Relaxed surfaces of Y2La4O9 (C2/m)

Miller indices refer to the conventional cell with roughly a = 6.7 Å, b = 11.6 Å, c = 6.1 Å, beta = 90.0°. A slab's termination, or an adsorbate's site, needn't be the most stable one. Unless it was free, the lattice is the bulk crystal's, which may come from another functional.

A (001) slab (8 La, 18 O and 4 Y atoms), relaxed in r2SCAN:
30
Lattice="6.6679 0 0 -3.3316 5.7759 0 0 0 26.0586" pbc="T T F"
O 1.154 1.999 7.684
O 4.328 3.839 8.132
O 1.163 5.667 8.132
La 2.171 0.058 8.518
La -1.034 1.91 8.518
Y 2.136 3.698 8.622
O 3.041 1.979 10.03
O 0.195 3.623 10.03
O 0.139 0.24 10.087
Y 1.122 1.943 11.542
La 4.434 3.87 11.482
La 1.137 5.775 11.482
O 2.223 0.042 12.138
O -1.075 1.947 12.138
O 2.219 3.841 12.177
O 1.137 1.968 13.881
O 4.43 3.862 13.921
O 1.132 5.767 13.921
Y 2.233 3.866 14.517
La 2.218 0.034 14.576
La -1.079 1.939 14.576
O 3.161 2.186 16.029
O 0.314 3.83 16.029
O 3.217 5.569 15.972
Y 1.22 2.111 17.437
La 4.389 3.899 17.541
La 1.185 5.751 17.541
O 2.192 0.142 17.926
O -0.972 1.97 17.926
O 2.201 3.811 18.374

A (201) slab (16 La, 36 O and 8 Y atoms), relaxed in r2SCAN:
60
Lattice="8.9649 0 0 1.5274 8.8338 0 0 0 26.2539" pbc="T T F"
O 1.62 1.364 7.859
O 8.232 4.507 7.909
O 5.844 7.344 7.909
La 3.746 0.658 8.453
La 1.286 3.579 8.453
Y 7.877 6.632 8.625
O 6.759 0.23 8.922
O 4.116 3.465 8.897
O 1.378 6.621 8.922
La 6.631 3.148 9.008
La 4.232 5.997 9.008
Y 0.149 0.125 9.111
O 8.695 2.297 9.679
O 6.321 5.322 9.678
O 3.745 8.177 9.679
O 4.182 1.082 10.731
O 1.778 3.937 10.731
O 8.129 6.844 10.81
La 6.303 0.251 11.36
Y 3.826 3.221 11.406
La 1.321 6.168 11.36
O 0.021 0.018 11.468
O 6.312 3.097 11.527
O 4.127 5.692 11.527
Y 6.603 5.56 11.826
La 9.124 2.598 11.953
La 4.114 8.548 11.953
O 2.272 1.913 12.641
O 8.566 4.776 12.631
O 6.166 7.627 12.631
O 6.872 0.673 13.623
O 4.2 3.536 13.613
O 1.834 6.656 13.623
La 6.314 2.852 14.301
La 3.886 5.736 14.301
Y 10.362 8.724 14.428
O 9.126 2.352 14.727
O 3.873 8.591 14.727
Y 2.646 2.228 14.848
O 6.452 5.432 14.786
La 9.134 5.198 14.894
La 6.679 8.115 14.894
O 8.835 7.439 15.444
O 4.694 1.513 15.523
O 2.291 4.368 15.523
O 0.151 0.127 16.576
O 6.742 3.153 16.575
O 4.255 6.106 16.575
Y 6.324 5.324 17.143
La 8.807 2.302 17.246
La 3.768 8.286 17.246
O 8.679 5.22 17.332
O 6.622 7.663 17.332
O 2.357 1.984 17.357
Y 9.088 7.651 17.629
La 5.186 1.871 17.801
La 2.727 4.792 17.801
O 7.205 0.942 18.345
O 2.156 6.939 18.345
O 4.853 4.086 18.395

A (13-1) slab (16 La, 36 O and 8 Y atoms), relaxed in r2SCAN with the first 26 atoms held:
60
Lattice="8.9649 0 0 -1.5667 8.872 0 0 0 26.3583" pbc="T T F"
O 0.145 4.856 10.869
La 2.266 5.596 11.442
Y -0.165 2.729 11.453
O 2.311 2.93 11.541
La 4.786 8.563 11.505
O 0 0 11.723
La 2.612 0.309 11.941
O 5.088 5.942 11.906
La 5.132 3.276 12.005
Y 7.563 6.143 11.993
O 7.253 4.016 12.577
O 0.605 6.97 12.633
O 4.707 1.067 12.715
O 0.238 2.328 13.644
O 2.773 5.297 13.725
O 5.091 8.251 13.781
La 8.778 0.119 14.354
La 2.333 3.086 14.417
Y 4.781 6.124 14.365
O 7.256 6.325 14.452
O 4.945 3.395 14.635
O 2.635 0.465 14.818
Y 5.11 0.667 14.905
La 7.558 3.704 14.853
La 1.113 6.671 14.917
O 3.233 7.411 15.489
O 6.654 4.469 7.897
O 4.109 1.533 7.977
O 0.3 7.443 8.011
La 6.214 2.259 8.523
La -0.115 5.185 8.583
Y 2.216 8.353 8.621
O 4.867 8.323 8.81
O 2.418 5.114 8.949
La 5.105 5.781 8.989
O 0.259 2.525 9.062
La -1.364 8.736 9.096
Y 2.616 2.805 9.209
O 2.28 0.641 9.729
O 4.682 3.596 9.762
O 7.157 6.556 9.812
O 2.655 7.817 10.71
O 6.782 1.92 10.768
O 7.128 1.475 15.59
O 0.724 4.45 15.648
O 5.186 5.711 16.546
O 2.665 2.754 16.629
O -1.303 8.671 16.596
Y 2.329 0.59 17.149
O 4.686 0.87 17.296
La 4.742 3.531 17.262
La 7.239 6.486 17.369
O 0.96 7.153 17.409
O 7.477 3.944 17.548
Y 1.162 3.914 17.737
La 7.696 1.136 17.835
La 3.494 7.082 17.776
O 3.079 4.824 18.348
O 0.837 1.862 18.381
O 5.69 7.798 18.462

A (001) slab (12 La, 27 O and 6 Y atoms), relaxed in r2SCAN with the first 21 atoms held:
45
Lattice="6.6679 0 0 -3.3316 5.7759 0 0 0 32.0721" pbc="T T F"
O 2.201 0.069 12.1
O -1.04 1.941 12.1
O 2.207 3.821 12.225
O 1.148 1.988 13.833
O 4.395 3.868 13.958
O 1.155 5.74 13.958
Y 2.206 3.819 14.531
La 2.209 0.061 14.563
La -1.051 1.944 14.563
O 0.019 0.033 16.036
O 3.145 2.079 16.036
O 0.23 3.763 16.036
La 4.497 0.006 17.509
Y 1.168 2.023 17.541
La -2.242 3.898 17.509
O 2.22 0.102 18.114
O -1.021 1.974 18.114
O 2.227 3.855 18.239
O 1.167 2.021 19.847
O 4.414 3.902 19.972
O 1.174 5.773 19.972
O 1.158 2.005 7.702
O 4.346 3.844 8.08
O 1.159 5.686 8.08
La 2.178 0.058 8.506
La -1.038 1.916 8.506
Y 2.155 3.731 8.599
O 3.065 2.021 10.024
O 0.22 3.665 10.024
O 0.099 0.171 10.061
Y 1.133 1.961 11.518
La 4.417 3.869 11.493
La 1.145 5.759 11.493
La 2.23 0.083 20.579
La -1.042 1.973 20.579
Y 2.242 3.881 20.554
O 3.155 2.178 22.048
O 0.31 3.821 22.048
O 3.276 5.671 22.011
Y 1.22 2.111 23.473
La 4.528 0.008 23.566
La -2.255 3.926 23.566
O 2.216 0.156 23.992
O -0.972 1.998 23.992
O 2.217 3.837 24.37

A (201) slab (24 La, 54 O and 12 Y atoms), relaxed in r2SCAN with the first 30 atoms held:
90
Lattice="8.9649 0 0 1.5274 8.8338 0 0 0 32.1029" pbc="T T F"
O 6.793 0.617 13.681
O 4.165 3.507 13.669
O 1.766 6.589 13.681
La 6.285 2.831 14.316
La 3.86 5.711 14.316
Y 10.328 8.695 14.403
O 9.107 2.32 14.589
O 6.473 5.45 14.589
O 3.838 8.579 14.589
Y 2.618 2.204 14.775
La 9.085 5.188 14.862
La 6.66 8.068 14.862
O 4.625 1.448 15.497
O 2.215 4.311 15.497
O 8.78 7.392 15.509
O 0.145 0.122 16.593
O 6.711 3.204 16.606
O 4.301 6.067 16.606
La 8.805 2.327 17.241
La 3.793 8.28 17.241
Y 6.308 5.311 17.328
O 2.453 2.065 17.514
O 8.783 5.195 17.514
O 6.615 7.77 17.514
Y 9.09 7.653 17.7
La 5.065 1.804 17.787
La 2.64 4.684 17.787
O 7.16 0.926 18.422
O 4.76 4.008 18.434
O 2.133 6.897 18.422
O 1.611 1.356 7.858
O 8.215 4.503 7.929
O 5.836 7.328 7.929
La 3.741 0.65 8.45
La 1.278 3.576 8.45
Y 7.875 6.63 8.655
O 6.758 0.212 8.924
O 4.132 3.479 8.892
O 1.36 6.623 8.924
La 6.625 3.156 9.03
La 4.239 5.99 9.03
Y 0.141 0.119 9.107
O 8.687 2.28 9.68
O 6.315 5.317 9.73
O 3.727 8.171 9.68
O 4.196 1.099 10.703
O 1.797 3.947 10.703
O 8.139 6.853 10.832
La 6.306 0.261 11.365
Y 3.835 3.229 11.414
La 1.332 6.169 11.365
O 0.011 0.009 11.533
O 6.312 3.087 11.597
O 4.118 5.694 11.597
Y 6.62 5.574 11.895
La 9.134 2.604 11.953
La 4.122 8.557 11.953
O 2.304 1.939 12.588
O 8.618 4.788 12.6
O 6.186 7.676 12.6
O 9.273 2.727 19.502
O 6.622 5.575 19.515
O 4.267 8.673 19.502
La 8.756 4.911 20.15
La 6.331 7.792 20.15
Y 2.305 1.941 20.208
O 4.808 1.821 20.506
O 2.614 4.427 20.506
O 8.915 7.506 20.57
La 7.594 1.345 20.738
Y 5.091 4.286 20.689
La 2.62 7.254 20.738
O 0.786 0.662 21.27
O 7.128 3.568 21.4
O 4.73 6.416 21.4
O 2.611 2.198 22.373
O 9.204 5.234 22.422
O 6.726 8.177 22.422
Y 8.785 7.396 22.996
La 4.687 1.525 23.073
La 2.301 4.358 23.073
O 7.565 0.892 23.179
O 4.793 4.036 23.211
O 2.168 7.303 23.179
Y 1.05 0.884 23.448
La 7.648 3.939 23.653
La 5.185 6.865 23.653
O 3.089 0.187 24.174
O 0.71 3.012 24.174
O 7.315 6.159 24.245
